Relaxed surfaces of NaMgBrCl2 (Pnma)

Miller indices refer to the conventional cell with roughly a = 6.9 Å, b = 10.1 Å, c = 6.5 Å. A slab's termination, or an adsorbate's site, needn't be the most stable one. Unless it was free, the lattice is the bulk crystal's, which may come from another functional.

A (010) slab (8 Br, 16 Cl, 8 Mg and 8 Na atoms), relaxed in r2SCAN with the first 20 atoms held:
40
Lattice="6.5599 0 0 0 6.9251 0 0 0 33.1304" pbc="T T F"
Na 2.873 0.521 12.459
Br 4.15 3.196 12.459
Na 0.406 3.983 12.459
Br 5.69 6.658 12.459
Cl 1.272 2.085 14.345
Cl 2.008 5.547 14.345
Mg 0 0 14.984
Mg 3.28 3.463 14.984
Cl 4.552 1.378 15.622
Cl 5.288 4.841 15.622
Br 0.87 0.267 17.508
Na 6.153 2.942 17.508
Br 2.41 3.729 17.508
Na 3.686 6.404 17.508
Cl 4.552 1.378 19.395
Cl 5.288 4.841 19.395
Mg 0 0 20.033
Mg 3.28 3.463 20.033
Cl 1.272 2.085 20.671
Cl 2.008 5.547 20.671
Br 0.603 0.165 7.355
Br 2.677 3.628 7.355
Na 6.547 2.89 7.889
Na 3.293 6.353 7.889
Cl 4.526 1.325 9.389
Cl 5.314 4.787 9.389
Mg 3.274 3.426 9.889
Mg 0.005 6.888 9.889
Cl 1.232 2.101 10.532
Cl 2.048 5.563 10.532
Br 4.268 3.095 22.528
Br 5.572 6.558 22.528
Na 2.676 0.531 22.704
Na 0.604 3.993 22.704
Cl 1.107 1.991 24.518
Cl 2.173 5.453 24.518
Mg 5.972 0.45 24.945
Mg 3.868 3.912 24.945
Cl 4.307 1.812 25.966
Cl 5.533 5.274 25.966

A (121) slab (12 Br, 24 Cl, 12 Mg and 12 Na atoms), relaxed in r2SCAN:
60
Lattice="9.5388 0 0 -0.5163 13.8816 0 0 0 24.5613" pbc="T T F"
Br 8.534 12.404 7.201
Br 9.105 5.136 7.473
Cl 4.534 2.522 7.592
Cl 4.998 9.377 7.586
Cl 2.442 7.091 8.04
Na 2.447 4.254 8.248
Cl 2.175 13.496 8.635
Na 6.78 3.886 8.666
Na 2.928 10.796 8.743
Mg 0.234 0.145 8.903
Mg 0.113 7.135 8.913
Na 7.115 10.555 8.879
Mg 4.909 0.641 8.996
Cl 7.392 1.183 8.953
Mg 4.681 7.554 9.064
Cl 7.168 7.449 9.495
Br 0.355 9.688 9.733
Cl 4.513 5.229 10.011
Cl 5.074 12.25 10.002
Br 1.003 2.492 10.094
Br 3.801 8.928 11.031
Cl 0.649 6.177 11.071
Cl 8.928 13.075 11.122
Br 4.57 1.686 11.325
Cl 7.42 3.958 11.496
Na 7.458 1.102 11.704
Cl 7.166 10.198 12.117
Na 7.953 7.531 12.222
Na 2.102 0.626 12.339
Mg 0.258 4.079 12.281
Mg 5.028 4.079 12.281
Mg 0 11.019 12.281
Mg 4.769 11.019 12.281
Cl 2.373 11.84 12.444
Na 2.597 7.055 12.857
Cl 2.635 4.199 13.065
Br 5.485 6.471 13.237
Cl 0.61 8.964 13.439
Cl 9.406 1.98 13.49
Br 5.738 13.11 13.53
Br 9.052 5.665 14.467
Cl 5.542 2.928 14.55
Cl 4.465 9.788 14.56
Br -0.355 12.35 14.829
Cl 2.887 0.708 15.066
Mg 5.374 0.603 15.498
Mg 0.403 1.022 15.649
Cl 2.663 6.974 15.609
Mg 5.146 7.516 15.566
Mg 0.283 8.012 15.659
Na 2.424 11.484 15.682
Na 6.611 11.242 15.818
Na 3.275 4.271 15.895
Cl 7.364 8.542 15.927
Na 7.608 3.903 16.313
Cl 7.613 1.066 16.521
Cl 5.521 5.635 16.969
Cl 4.541 12.661 16.976
Br 0.95 3.021 17.088
Br 1.005 9.635 17.36

A (010) slab (8 Br, 16 Cl, 8 Mg and 8 Na atoms), relaxed in r2SCAN:
40
Lattice="6.5599 0 0 0 6.9251 0 0 0 35.0167" pbc="T T F"
Br 2.567 3.655 7.291
Na 6.526 3.008 7.881
Cl 4.741 1.398 9.163
Cl 5.359 4.922 9.312
Mg 3.32 3.532 9.7
Mg 6.441 6.917 10.186
Cl 1.318 2.02 10.429
Cl 1.953 5.557 10.548
Na 2.841 0.528 12.411
Br 4.124 3.193 12.376
Na 0.422 3.937 12.379
Br 5.618 6.633 12.575
Cl 1.29 2.067 14.308
Cl 2.01 5.536 14.324
Mg 3.309 3.458 14.924
Mg 0.035 6.918 15.047
Cl 4.576 1.394 15.631
Cl 5.294 4.835 15.637
Br 0.885 0.267 17.539
Na 6.146 2.939 17.528
Br 2.394 3.73 17.477
Na 3.694 6.401 17.489
Cl 4.545 1.372 19.38
Cl 5.264 4.856 19.385
Mg 3.245 3.456 19.969
Mg 6.531 6.92 20.092
Cl 1.27 2.073 20.693
Cl 1.99 5.53 20.709
Br 4.222 3.17 22.442
Na 2.858 0.474 22.638
Na 0.439 3.99 22.606
Br 5.716 6.655 22.641
Cl 1.327 2.095 24.469
Cl 1.962 5.483 24.588
Mg 3.399 3.454 24.83
Mg 6.519 0.069 25.316
Cl 4.481 1.46 25.705
Cl 5.098 4.861 25.854
Na 3.314 6.47 27.135
Br 0.713 0.193 27.726

A (101) slab (12 Br, 24 Cl, 12 Mg and 12 Na atoms), relaxed in r2SCAN:
60
Lattice="9.5388 0 0 0 10.0984 0 0 0 29.1551" pbc="T T F"
Cl 0.548 0.652 7.454
Cl 0.548 4.397 7.454
Na 8.128 2.525 7.656
Na 2.303 2.525 8.251
Br 5.293 2.525 8.69
Cl 7.256 5.589 9.224
Cl 7.256 9.559 9.224
Br 0.864 7.574 9.308
Mg 0.171 5.074 9.71
Mg 0.171 10.073 9.71
Mg 5.091 0.073 10.021
Mg 5.091 4.976 10.021
Cl 2.725 0.596 10.3
Cl 2.725 4.453 10.3
Br 9.032 2.525 10.386
Br 4.552 7.574 10.431
Na 7.511 7.574 11.32
Na 2.053 7.574 12
Cl 5.701 0.748 12.241
Cl 5.701 4.301 12.241
Cl 9.393 5.644 12.196
Cl 9.393 9.503 12.196
Na 3.355 2.525 12.324
Na 7.734 2.525 12.952
Br 0.941 2.525 13.849
Cl 2.899 5.675 14.006
Br 6.078 7.574 14.004
Cl 2.899 9.473 14.006
Mg 0.516 0 14.578
Mg 5.286 0 14.578
Mg 0.516 5.049 14.578
Mg 5.286 5.049 14.578
Cl 7.672 0.626 15.149
Cl 7.672 4.424 15.149
Br 4.493 2.525 15.151
Br 0.092 7.574 15.307
Na 2.837 7.574 16.203
Na 7.216 7.574 16.831
Cl 4.87 5.797 16.914
Cl 4.87 9.35 16.914
Cl 1.178 0.595 16.959
Cl 1.178 4.454 16.959
Na 8.518 2.525 17.156
Na 3.06 2.525 17.835
Br 6.02 2.525 18.724
Br 1.54 7.574 18.769
Cl 7.846 5.645 18.856
Cl 7.846 9.502 18.856
Mg 5.48 5.122 19.134
Mg 5.48 10.025 19.134
Mg 0.862 0.025 19.445
Mg 0.862 5.024 19.445
Br 0.169 2.525 19.847
Cl 3.315 0.54 19.932
Cl 3.315 4.51 19.932
Br 5.278 7.574 20.465
Na 8.269 7.574 20.904
Na 2.443 7.574 21.499
Cl 0.484 5.701 21.701
Cl 0.484 9.446 21.701

A (120) slab (12 Br, 24 Cl, 12 Mg and 12 Na atoms), relaxed in r2SCAN:
60
Lattice="6.5599 0 0 0 17.1407 0 0 0 26.4443" pbc="T T F"
Cl 5.688 0.986 7.203
Cl 1.341 9.845 7.549
Br 4.159 6.591 7.901
Na 6.255 15.539 7.863
Br 2.567 15.581 8.115
Cl 4.738 12.778 8.199
Na 0.346 7.311 8.333
Mg 6.482 2.683 8.544
Cl 1.25 4.609 8.605
Mg 6.401 11.204 8.659
Cl 4.478 3.293 9.64
Na 3.736 0.605 9.669
Cl 1.357 12.529 9.917
Mg 3.33 5.493 10.003
Br 5.471 9.38 10.13
Mg 3.355 14.057 10.05
Na 2.696 10.026 10.163
Br 1.009 1.331 10.408
Cl 5.345 15.532 10.432
Cl 1.914 7.438 10.782
Cl 5.273 6.148 11.575
Br 4.217 12.308 11.938
Cl 2.022 15.311 11.857
Na 6.164 3.513 12.025
Mg 0.02 8.161 12.309
Mg 0.01 16.767 12.285
Br 2.397 4.19 12.351
Cl 4.564 1.123 12.461
Na 0.441 12.945 12.544
Cl 1.345 10.252 12.767
Cl 4.625 8.979 13.677
Na 3.721 6.286 13.9
Cl 1.284 0.967 13.983
Mg 3.3 11.07 14.135
Br 5.677 15.041 14.093
Mg 3.29 2.463 14.16
Na 2.884 15.718 14.419
Br 0.937 6.923 14.506
Cl 5.302 3.919 14.587
Cl 1.993 13.083 14.869
Cl 5.194 11.792 15.663
Br 4.289 0.76 16.036
Cl 2.065 3.699 16.013
Na 5.976 9.205 16.281
Br 2.191 9.851 16.314
Mg 0.075 5.173 16.394
Mg 0.05 13.738 16.441
Cl 4.637 6.702 16.527
Na 0.456 1.485 16.775
Cl 1.198 15.938 16.804
Mg 3.121 8.027 17.786
Cl 4.53 14.621 17.839
Mg 3.202 16.548 17.901
Na 3.626 11.92 18.111
Cl 1.458 6.453 18.245
Br 5.847 3.65 18.329
Br 0.879 12.64 18.543
Na 2.975 3.692 18.582
Cl 4.621 9.385 18.896
Cl 2.408 1.104 19.242
